Relaxed structures from a DFT study of interstitial C near the interface of SiO2 on 4H-SiC(1-100)

They can include metastable forms and reference structures, such as a clean host or a free molecule. Learned potentials proposed many of the starting structures, and made any amorphous part.

A periodic cell (C81H4O69Si112), relaxed in r2SCAN:
266
Lattice="12.3112 0 0 0 10.0772 0 -0.1149 0.7693 25.09" pbc="T T T"
C 4.618 7.2 0.148
Si 7.628 5.163 0.176
Si 4.542 5.287 0.171
C 7.765 7.068 0.207
C 1.504 7.188 0.238
H 3.047 10.038 0.168
Si 10.762 5.149 0.345
Si 1.493 5.298 0.308
C 10.751 7.041 0.366
Si 6.106 2.699 1.132
Si 3.04 2.791 1.118
C 9.162 4.547 1.12
C 6.084 4.582 1.051
Si 3.068 7.772 1.125
Si 6.172 7.779 1.052
Si -0.005 2.659 1.153
Si 9.195 2.703 1.218
C 0.002 4.544 1.172
C 3.047 4.685 1.181
Si 9.221 7.763 1.193
Si 12.292 7.768 1.176
C 3.054 9.64 1.193
C 12.245 9.646 1.192
C 6.177 9.662 1.155
C 9.2 9.659 1.175
Si 1.51 0.204 2.036
Si 4.603 0.212 2.016
C 1.539 2.097 2.025
C 4.563 2.11 2.001
Si 7.673 0.198 2.084
Si 10.732 0.194 2.09
C 7.643 2.095 2.062
C 10.752 2.089 2.065
Si 6.119 5.227 2.87
Si 9.188 5.222 2.908
Si 12.292 5.212 2.943
Si 3.055 5.262 2.943
C 3.063 7.15 2.914
C 6.155 7.127 2.852
C 9.215 7.118 2.945
C 12.293 7.112 2.938
Si 1.522 2.719 3.809
Si 4.58 2.722 3.792
Si 7.658 2.717 3.821
Si 10.748 2.715 3.826
C 1.52 4.609 3.838
C 4.594 4.612 3.802
C 7.652 4.605 3.796
C 10.735 4.602 3.81
Si 7.671 7.747 3.807
Si 10.755 7.744 3.831
Si 1.521 7.759 3.818
Si 4.611 7.764 3.779
C 1.509 9.647 3.816
C 7.675 9.635 3.841
C 10.742 9.632 3.848
C 4.604 9.652 3.798
Si 3.057 0.198 4.69
Si 6.132 0.2 4.702
Si 9.209 0.194 4.726
Si 12.287 0.198 4.713
C -0.022 2.095 4.701
C 3.053 2.094 4.692
C 6.12 2.094 4.686
C 9.205 2.092 4.709
Si 1.512 5.241 5.611
Si 4.594 5.242 5.579
Si 7.662 5.24 5.58
Si 10.74 5.239 5.59
C 1.517 7.136 5.604
C 4.603 7.138 5.569
C 7.671 7.132 5.586
C 10.751 7.13 5.605
Si 3.05 2.722 6.462
Si 6.128 2.719 6.454
Si 9.209 2.721 6.481
Si 12.28 2.722 6.473
C 3.058 4.613 6.492
C 6.124 4.607 6.463
C 9.206 4.61 6.477
C 12.272 4.612 6.492
Si -0.027 7.759 6.495
Si 3.063 7.758 6.478
Si 6.137 7.76 6.47
Si 9.211 7.758 6.485
C -0.026 9.647 6.489
C 3.055 9.646 6.47
C 6.136 9.647 6.476
C 9.214 9.646 6.496
C 1.504 2.098 7.344
C 4.593 2.095 7.324
C 7.665 2.096 7.349
Si 4.595 10.276 7.349
C 10.749 2.104 7.38
Si 1.515 10.279 7.36
Si 7.674 10.28 7.369
Si 10.75 10.282 7.383
Si 6.123 5.241 8.234
C 6.145 7.134 8.242
Si 3.057 5.242 8.281
Si 9.206 5.246 8.258
Si 12.264 5.243 8.275
C -0.035 7.137 8.284
C 3.064 7.136 8.271
C 9.212 7.139 8.266
Si 1.494 2.725 9.108
Si 4.597 2.724 9.078
Si 7.662 2.724 9.119
C 1.492 4.614 9.147
C 7.656 4.612 9.099
Si 1.514 7.763 9.148
Si 4.624 7.751 9.143
Si 7.675 7.767 9.149
C 1.51 9.648 9.139
C 4.602 9.635 9.118
C 7.683 9.651 9.145
Si 10.746 2.737 9.164
C 4.609 4.613 9.172
C 10.725 4.628 9.203
Si 10.733 7.766 9.176
C 10.756 9.654 9.163
C 3.053 2.07 9.906
C 6.109 2.09 9.965
C 9.196 2.098 10.01
Si 3.065 10.248 9.998
Si -0.018 10.316 10.038
Si 6.132 10.283 9.997
Si 9.221 10.291 10.047
C -0.016 2.123 10.053
Si 7.644 5.252 10.848
Si 1.473 5.245 10.926
C 1.51 7.143 10.949
C 4.662 7.133 10.933
C 7.68 7.151 10.933
Si 4.645 5.24 10.992
Si 10.72 5.266 11.017
C 10.722 7.166 11.004
Si 3.035 2.725 11.604
Si 6.064 2.695 11.723
Si -0.027 7.876 11.732
Si 9.206 2.699 11.783
C 3.024 4.613 11.75
C 9.12 4.58 11.775
Si 3.112 7.722 11.78
Si 6.174 7.82 11.834
C 3.081 9.592 11.781
C -0.007 9.716 11.815
C 6.141 9.694 11.767
C 9.229 9.708 11.843
Si -0.023 2.733 11.864
C -0.051 4.616 11.894
C 6.208 4.569 11.87
Si 9.17 7.837 11.871
C 1.604 2.075 12.62
C 4.505 2.118 12.602
C 7.603 2.129 12.634
C 10.731 2.098 12.675
Si 1.579 10.26 12.666
Si 4.592 10.3 12.655
Si 7.654 10.339 12.683
Si 10.775 10.319 12.8
O 8.711 4.954 13.154
O 3.253 6.952 13.236
O 12.08 7.741 13.415
Si 7.165 4.463 13.539
Si 2.935 5.365 13.457
O 6.383 7.498 13.459
O 8.972 7.568 13.5
H 10.691 2.506 13.691
Si 12.245 5.135 13.713
O 2.083 2.585 13.917
O 7.319 2.848 13.889
Si 3.73 2.81 14.13
H 4.625 9.837 14.057
O 1.487 5.309 14.168
C 11.648 6.828 14.226
O 7.613 9.717 14.195
O 1.756 9.775 14.2
O 3.951 4.441 14.343
Si 7.654 8.086 14.343
O 10.863 9.933 14.399
O 11.468 4.22 14.798
O 6.675 5.128 14.893
O 4.134 2.098 15.495
O 2.856 7.816 15.718
Si 1.825 9.077 15.657
O 7.632 7.783 15.93
Si 11.207 9.364 15.897
O 0.326 8.601 15.993
Si 11.212 4.402 16.397
Si 6.091 5.177 16.4
O 5.081 6.441 16.445
O 9.963 8.572 16.515
O 2.361 10.166 16.735
O 10.752 2.917 16.81
Si 4.014 7.567 16.835
Si 4.146 2.856 16.93
O 5.421 3.813 16.937
O 10.001 5.354 16.872
O 11.429 10.548 16.967
O 2.879 3.842 17.131
O 4.673 9.05 17.139
O 0.307 4.786 17.157
Si 8.544 8.295 17.218
O 7.347 5.251 17.369
Si 11.652 1.876 17.635
O 0.9 2.31 17.65
Si 3.631 10.178 17.748
Si 1.436 3.826 17.844
O 4.205 1.603 17.962
Si 8.806 5.474 17.968
O 7.845 9.592 17.954
O 3.251 7.132 18.205
O 8.751 7.085 18.314
O 8.986 4.325 19.128
O 11.186 2.009 19.153
O 3.188 9.611 19.204
O 1.672 4.195 19.398
Si 8.065 10.187 19.483
Si 3.336 8.026 19.558
O 9.642 9.799 19.637
O 7.937 1.774 19.753
O 4.822 7.781 20.141
Si 8.598 3.233 20.307
O 11.699 8.15 20.375
O 7.034 9.313 20.445
O 2.09 7.6 20.471
Si 11.302 2.113 20.743
Si 10.674 9.354 20.794
Si 1.178 4.303 20.931
O 0.397 5.725 21.081
Si 0.621 7.332 21.083
Si 6.124 8.074 21.052
O 9.891 2.773 21.181
O 6.945 6.682 21.233
O 0.188 3.063 21.259
O 11.519 10.665 21.255
O 7.782 4.184 21.387
O 2.473 4.161 21.934
O 9.616 8.936 21.932
Si 7.797 5.633 22.147
O 9.243 6.392 22.367
O 5.506 8.357 22.516
O 0.633 7.891 22.588
Si 9.359 7.865 23.073
O 2.948 8.966 23.107
Si 2.764 4.514 23.485
Si 1.421 8.796 23.646
Si 4.487 8.934 23.604
O 7.3 5.458 23.702
O 0.79 10.311 23.697
O 4.97 10.503 23.735
O 4.111 5.428 23.751
O 7.653 0.9 23.854
O 10.504 0.872 23.895
O 1.473 5.422 23.901
O 7.988 8.233 23.905
H 10.712 5.495 24.028
O 10.643 8.126 24.036
Si 6.178 1.123 24.549
Si 11.995 1.042 24.564
Si 9.076 1.209 24.596
O 2.876 3.267 24.562
O 5.968 2.733 24.742
O -0.083 2.663 24.764
O 9.086 2.832 24.807

A periodic cell (C81H4O69Si112, charge -1, net moment 1 μB), relaxed in r2SCAN:
266
Lattice="12.3112 0 0 0 10.0772 0 -0.1149 0.7693 25.09" pbc="T T T"
Si 7.627 5.167 0.191
Si 4.532 5.275 0.175
C 7.764 7.07 0.208
C 1.492 7.178 0.239
C 4.606 7.188 0.163
H 3.037 10.025 0.171
Si 1.482 5.288 0.312
Si 10.753 5.14 0.351
C 10.747 7.032 0.377
C 6.079 4.573 1.05
Si 6.099 2.688 1.136
Si 3.03 2.778 1.118
C 9.156 4.537 1.125
Si 3.059 7.759 1.134
Si 6.167 7.77 1.058
Si 12.298 2.647 1.158
Si 9.187 2.694 1.225
C 12.304 4.532 1.171
C 3.038 4.671 1.179
Si 9.218 7.756 1.202
Si 12.285 7.756 1.189
C 3.046 9.627 1.195
C 12.237 9.634 1.191
C 6.171 9.652 1.157
C 9.195 9.651 1.178
Si 1.502 0.191 2.041
Si 4.596 0.199 2.021
C 1.532 2.083 2.025
C 4.554 2.098 1.999
Si 7.667 0.186 2.09
Si 10.727 0.182 2.097
C 7.636 2.083 2.064
C 10.745 2.077 2.068
Si 3.051 5.246 2.945
Si 6.117 5.213 2.874
Si 9.186 5.208 2.916
Si 12.289 5.196 2.947
C 3.059 7.133 2.914
C 6.156 7.113 2.851
C 9.213 7.103 2.946
C 12.292 7.097 2.942
Si 1.516 2.702 3.813
Si 4.575 2.706 3.796
Si 7.655 2.701 3.828
Si 10.745 2.699 3.834
C 1.518 4.591 3.835
C 4.591 4.596 3.799
C 7.65 4.589 3.798
C 10.733 4.586 3.812
Si 1.521 7.743 3.822
Si 4.608 7.749 3.781
Si 7.671 7.732 3.813
Si 10.752 7.728 3.838
C 1.504 9.631 3.817
C 4.599 9.636 3.799
C 7.672 9.62 3.843
C 10.739 9.616 3.851
Si 3.053 0.177 4.697
Si 6.127 0.183 4.707
Si 9.208 0.174 4.735
Si 12.282 0.18 4.721
C 3.047 2.075 4.693
C 6.114 2.076 4.686
C 9.202 2.074 4.713
C 12.285 2.076 4.703
Si 1.512 5.22 5.611
Si 4.594 5.222 5.579
Si 7.665 5.22 5.585
Si 10.741 5.219 5.595
C 1.52 7.114 5.597
C 4.607 7.118 5.564
C 7.674 7.112 5.585
C 10.752 7.109 5.606
Si 3.045 2.699 6.468
Si 6.127 2.698 6.457
Si 9.211 2.7 6.492
Si 12.277 2.7 6.48
C 3.058 4.589 6.486
C 6.125 4.585 6.46
C 9.208 4.588 6.479
C 12.274 4.588 6.489
Si -0.02 7.735 6.493
Si 3.066 7.736 6.473
Si 6.142 7.739 6.471
Si 9.211 7.738 6.491
C -0.028 9.624 6.493
C 3.051 9.624 6.473
C 6.136 9.627 6.476
C 9.216 9.624 6.5
C 4.59 2.071 7.322
C 7.664 2.072 7.348
C 1.499 2.071 7.351
C 10.752 2.08 7.39
Si 1.51 10.253 7.372
Si 4.591 10.253 7.351
Si 7.678 10.253 7.374
Si 10.75 10.261 7.397
Si 6.13 5.218 8.232
C 6.151 7.109 8.235
Si 3.061 5.215 8.275
Si 9.217 5.22 8.264
Si 12.269 5.219 8.275
C -0.022 7.109 8.265
C 3.074 7.109 8.255
C 9.219 7.114 8.267
Si 1.49 2.688 9.123
Si 4.596 2.697 9.077
Si 7.67 2.701 9.118
C 1.498 4.578 9.14
C 7.661 4.588 9.096
Si 1.524 7.734 9.137
Si 4.631 7.723 9.136
C 4.599 9.608 9.117
C 7.682 9.624 9.144
Si 10.753 2.704 9.182
C 4.615 4.585 9.161
C 10.738 4.593 9.205
Si 7.679 7.741 9.156
Si 10.754 7.739 9.17
C 1.504 9.62 9.15
C 10.757 9.629 9.175
C 3.055 2.037 9.908
C 6.113 2.063 9.953
C 9.199 2.07 10.017
Si 3.06 10.216 10.006
Si 6.132 10.255 9.991
C -0.01 2.085 10.101
Si -0.022 10.256 10.085
Si 9.211 10.259 10.058
Si 7.652 5.231 10.845
Si 1.494 5.225 10.908
C 1.543 7.114 10.907
C 4.673 7.104 10.92
C 7.683 7.124 10.942
C 10.765 7.131 10.947
Si 4.657 5.212 10.974
Si 10.737 5.248 11.012
Si 3.039 2.686 11.606
Si 6.074 2.666 11.708
C 3.043 4.574 11.737
Si 9.214 2.68 11.789
C 9.13 4.56 11.771
Si -0.001 7.744 11.792
Si 3.12 7.683 11.767
Si 6.176 7.8 11.831
C 3.073 9.555 11.793
C 6.135 9.671 11.754
Si -0.01 2.741 11.921
C 6.211 4.54 11.855
C -0.029 4.633 11.92
Si 9.236 7.756 11.873
C -0.021 9.61 11.883
C 9.211 9.667 11.858
C 1.617 2.029 12.646
C 4.521 2.076 12.581
C 7.609 2.106 12.626
Si 4.591 10.264 12.645
C 10.738 2.077 12.703
Si 1.562 10.201 12.69
Si 7.64 10.313 12.683
Si 10.753 10.279 12.795
O 8.696 4.938 13.146
O 3.288 6.913 13.226
O 0.047 7.076 13.284
Si 3.005 5.319 13.444
Si 7.153 4.441 13.521
O 6.306 7.522 13.472
Si 0.108 5.479 13.613
H 10.673 2.467 13.728
C 9.11 7.465 13.748
O 2.133 2.497 13.948
O 7.308 2.828 13.882
Si 3.776 2.758 14.113
H 4.612 9.814 14.052
O 1.59 5.206 14.199
O 1.692 9.682 14.223
O 7.506 9.759 14.216
O 4.027 4.384 14.312
O 10.801 9.879 14.383
O 10.015 7.125 14.543
Si 7.515 8.126 14.452
O 11.445 4.953 14.784
O 6.65 5.117 14.869
O 4.208 2.064 15.482
Si 1.687 8.965 15.668
O 2.719 7.702 15.766
Si 11.12 9.4 15.902
O 0.161 8.484 15.964
O 7.442 7.932 16.07
Si 11.32 4.661 16.363
Si 6.09 5.159 16.381
O 5.023 6.383 16.431
O 10.992 3.078 16.494
O 9.836 8.837 16.68
O 2.223 10.071 16.748
O 11.561 0.597 16.798
Si 3.945 7.506 16.823
Si 4.185 2.832 16.906
O 5.48 3.775 16.965
O 2.944 3.859 17.07
O 0.429 4.926 17.149
O 10.11 5.446 17.081
O 4.574 9.014 17.064
O 7.391 5.3 17.285
Si 8.414 8.41 17.303
Si 11.701 2.012 17.477
O 0.936 2.423 17.728
Si 3.543 10.139 17.696
Si 1.526 3.929 17.827
O 4.132 1.562 17.919
Si 8.788 5.559 18.006
O 7.683 9.673 18.068
O 3.262 7.086 18.239
O 8.666 7.165 18.36
O 11.037 2.116 18.943
O 8.881 4.391 19.158
O 3.164 9.592 19.179
O 1.826 4.345 19.363
Si 3.339 8.022 19.562
Si 7.998 10.24 19.574
O 9.576 9.825 19.653
O 7.878 1.821 19.837
O 4.827 7.815 20.154
Si 8.568 3.281 20.33
O 11.7 8.18 20.346
Si 11.289 2.171 20.539
O 2.096 7.613 20.488
O 7.016 9.355 20.575
Si 10.675 9.393 20.753
Si 1.217 4.351 20.858
O 0.217 3.089 21.007
O 0.391 5.745 21.046
O 11.54 0.656 21.072
O 9.923 2.827 21.103
Si 0.613 7.354 21.068
Si 6.11 8.082 21.097
O 6.939 6.688 21.237
O 7.786 4.196 21.453
O 2.446 4.159 21.932
O 9.687 8.983 21.955
Si 7.802 5.664 22.167
O 9.246 6.435 22.352
O 0.613 7.897 22.578
O 5.478 8.3 22.562
Si 9.382 7.898 23.076
O 2.932 8.962 23.119
Si 2.745 4.512 23.485
Si 4.466 8.92 23.63
O 4.096 5.421 23.749
O 7.307 5.482 23.712
Si 1.401 8.787 23.651
O 0.767 10.303 23.684
O 4.968 10.486 23.733
O 7.647 0.896 23.855
O 10.493 0.869 23.888
O 1.458 5.423 23.899
O 8.003 8.245 23.906
H 10.695 5.497 24.029
O 10.66 8.128 24.051
Si 11.982 1.034 24.566
Si 6.171 1.111 24.554
Si 9.069 1.202 24.602
O 2.86 3.261 24.556
O 5.959 2.722 24.743
O -0.093 2.653 24.764
O 9.079 2.825 24.811

A periodic cell (C81H4O69Si112, charge +2), relaxed in r2SCAN:
266
Lattice="12.3112 0 0 0 10.0772 0 -0.1149 0.7693 25.09" pbc="T T T"
Si 7.634 5.179 0.19
Si 4.544 5.281 0.165
C 7.772 7.081 0.209
C 1.503 7.183 0.239
C 4.614 7.194 0.162
H 3.051 10.028 0.169
Si 10.765 5.147 0.34
Si 1.495 5.294 0.304
C 10.755 7.038 0.376
Si 6.174 7.778 1.046
Si 0 2.654 1.149
Si 6.111 2.696 1.13
Si 3.043 2.785 1.108
C 9.168 4.545 1.125
C 6.088 4.579 1.055
Si 3.069 7.763 1.122
Si 9.198 2.701 1.218
C 0.005 4.537 1.169
C 3.051 4.676 1.179
Si 9.227 7.764 1.193
Si 12.297 7.762 1.176
C 3.058 9.631 1.194
C 12.249 9.641 1.188
C 6.18 9.659 1.155
C 9.207 9.658 1.174
Si 1.514 0.197 2.027
Si 4.608 0.206 2.01
C 1.545 2.088 2.026
C 4.567 2.103 2.002
Si 7.678 0.192 2.076
Si 10.738 0.189 2.082
C 7.648 2.088 2.066
C 10.758 2.083 2.067
Si -0.01 5.2 2.935
Si 3.064 5.249 2.935
Si 6.125 5.217 2.865
Si 9.197 5.213 2.902
C -0.006 7.101 2.94
C 3.072 7.137 2.913
C 6.163 7.117 2.85
C 9.223 7.108 2.946
Si 1.533 2.704 3.803
Si 4.587 2.708 3.788
Si 7.666 2.705 3.818
Si 10.758 2.702 3.821
C 1.531 4.592 3.835
C 4.604 4.598 3.807
C 7.661 4.592 3.798
C 10.744 4.588 3.81
Si 1.535 7.746 3.805
Si 7.678 7.735 3.793
Si 10.765 7.731 3.817
Si 4.619 7.751 3.767
C 1.519 9.633 3.816
C 4.612 9.639 3.802
C 7.683 9.623 3.841
C 10.752 9.62 3.847
Si -0.013 0.182 4.703
Si 3.065 0.181 4.686
Si 6.139 0.184 4.695
Si 9.219 0.179 4.714
C -0.012 2.077 4.705
C 3.062 2.077 4.701
C 6.13 2.078 4.694
C 9.216 2.076 4.715
Si 1.53 5.221 5.595
Si 4.607 5.223 5.573
Si 7.674 5.222 5.567
Si 10.755 5.221 5.575
C 1.539 7.115 5.593
C 4.614 7.118 5.565
C 7.68 7.113 5.579
C 10.766 7.111 5.598
Si 6.145 7.739 6.449
Si -0.013 2.696 6.467
Si 3.062 2.697 6.463
Si 6.139 2.696 6.453
Si 9.224 2.699 6.477
C -0.023 4.584 6.482
C 3.072 4.589 6.497
C 6.143 4.583 6.472
C 9.219 4.587 6.475
Si 0 7.737 6.462
Si 3.079 7.736 6.467
Si 9.222 7.738 6.453
C -0.011 9.624 6.49
C 3.065 9.624 6.48
C 6.147 9.627 6.482
C 9.227 9.626 6.496
C 4.607 2.07 7.339
C 1.514 2.071 7.362
C 7.684 2.073 7.365
C 10.765 2.077 7.393
Si 1.525 10.253 7.364
Si 4.604 10.251 7.351
Si 7.687 10.257 7.355
Si 10.767 10.259 7.368
Si -0.007 5.217 8.237
Si 6.134 5.215 8.225
Si 9.224 5.224 8.229
C 0.004 7.107 8.246
C 6.152 7.105 8.23
C 9.226 7.113 8.242
Si 3.076 5.215 8.271
C 3.085 7.107 8.271
Si 1.512 2.684 9.122
Si 4.607 2.69 9.085
Si 7.668 2.683 9.122
C 1.506 4.577 9.15
C 7.693 4.575 9.125
Si 1.539 7.733 9.139
Si 4.637 7.722 9.14
Si 7.678 7.743 9.096
Si 10.777 7.744 9.086
C 4.613 9.605 9.136
C 7.694 9.625 9.147
Si 10.789 2.68 9.165
C 4.63 4.582 9.181
C 10.744 4.573 9.176
C 1.52 9.617 9.159
C 10.776 9.629 9.164
C 3.07 2.036 9.931
C 6.129 2.056 9.984
C 9.221 2.062 10.044
Si 3.074 10.215 10.02
Si 6.14 10.249 10.001
Si 9.234 10.212 10.041
C 0.004 2.081 10.114
Si -0.001 10.253 10.076
Si 7.58 5.26 10.813
Si 1.509 5.226 10.907
Si 10.858 5.274 10.875
C 1.543 7.112 10.934
C 4.685 7.101 10.945
C 7.673 7.115 10.883
C 10.793 7.115 10.857
Si 4.645 5.21 10.983
Si 3.05 2.68 11.629
Si 6.077 2.65 11.733
O 9.152 4.718 11.681
Si 9.259 7.698 11.708
Si 9.236 2.476 11.813
C 3.039 4.573 11.761
Si 0.001 7.748 11.787
Si 3.127 7.688 11.794
C 3.084 9.557 11.818
C 6.154 9.665 11.784
Si 0.011 2.726 11.922
C 6.255 4.522 11.886
C 12.231 4.623 11.931
Si 6.181 7.798 11.851
C -0.013 9.607 11.88
C 9.239 9.588 11.879
C 4.532 2.082 12.62
C 1.622 2.027 12.671
C 7.635 2.101 12.66
C 10.753 2.071 12.739
Si 1.57 10.191 12.72
Si 7.663 10.246 12.707
Si 4.596 10.266 12.681
Si 10.78 10.222 12.815
C 8.773 5.261 13.086
C 9.04 6.583 13.23
O 3.284 6.919 13.251
O 12.165 7.088 13.282
Si 2.975 5.331 13.47
O 6.368 7.499 13.491
Si 7.145 4.447 13.606
Si 0.037 5.501 13.636
H 10.673 2.43 13.775
O 7.432 2.836 13.901
O 2.125 2.496 13.969
H 4.642 9.81 14.087
Si 3.765 2.767 14.162
O 1.528 5.241 14.17
O 1.645 9.653 14.24
O 7.644 9.658 14.224
O 3.985 4.396 14.333
O 8.746 7.133 14.412
O 10.75 9.787 14.374
Si 7.408 8.098 14.63
O 11.342 5.094 14.82
O 6.555 5.062 14.928
O 4.239 2.086 15.514
Si 1.631 8.97 15.717
O 2.639 7.692 15.805
Si 11.043 9.416 15.949
O 0.089 8.518 16.002
O 7.243 8.036 16.215
Si 11.26 4.717 16.411
O 4.955 6.39 16.424
O 10.919 3.135 16.484
Si 6.018 5.166 16.467
O 9.732 8.739 16.581
O 11.379 0.648 16.802
O 2.157 10.094 16.767
Si 3.879 7.508 16.862
Si 4.137 2.836 16.959
O 2.876 3.846 17.03
O 5.422 3.793 17.069
O 0.387 4.954 17.147
O 10.046 5.522 17.093
O 4.498 9.024 17.064
O 7.351 5.358 17.303
Si 8.342 8.457 17.388
Si 11.607 2.061 17.491
O 0.857 2.436 17.682
Si 3.477 10.14 17.733
Si 1.475 3.931 17.825
O 4.059 1.563 17.951
Si 8.738 5.598 18.062
O 7.683 9.762 18.101
O 3.233 7.076 18.28
O 8.607 7.206 18.415
O 10.982 2.175 18.961
O 8.855 4.418 19.179
O 3.101 9.58 19.201
O 1.799 4.335 19.348
Si 3.328 8.019 19.605
Si 8.007 10.283 19.63
O 9.581 9.831 19.652
O 7.885 1.851 19.883
O 4.84 7.855 20.141
O 11.712 8.194 20.348
Si 8.563 3.309 20.373
O 2.109 7.594 20.544
Si 11.276 2.199 20.562
O 7.026 9.378 20.6
Si 10.684 9.404 20.759
Si 1.214 4.357 20.861
O 0.222 3.093 21.012
O 0.379 5.745 21.042
O 11.534 0.678 21.065
O 9.924 2.87 21.141
Si 0.607 7.352 21.086
Si 6.116 8.1 21.104
O 6.946 6.708 21.232
O 7.77 4.217 21.477
O 2.455 4.171 21.921
O 9.691 8.999 21.959
Si 7.796 5.688 22.177
O 9.245 6.448 22.366
O 0.595 7.893 22.596
O 5.48 8.3 22.567
Si 9.385 7.913 23.077
O 2.934 8.962 23.117
Si 2.759 4.513 23.473
Si 1.404 8.792 23.645
Si 4.467 8.928 23.624
O 4.109 5.423 23.748
O 7.296 5.503 23.721
O 0.779 10.309 23.683
O 4.968 10.492 23.736
O 7.654 0.905 23.851
O 10.503 0.879 23.884
O 1.471 5.423 23.898
O 8.007 8.262 23.914
H 10.709 5.497 24.022
O 10.661 8.146 24.056
Si 6.177 1.12 24.542
Si 11.993 1.043 24.554
Si 9.078 1.212 24.589
O 2.872 3.265 24.555
O 5.968 2.73 24.744
O -0.08 2.661 24.763
O 9.087 2.833 24.809
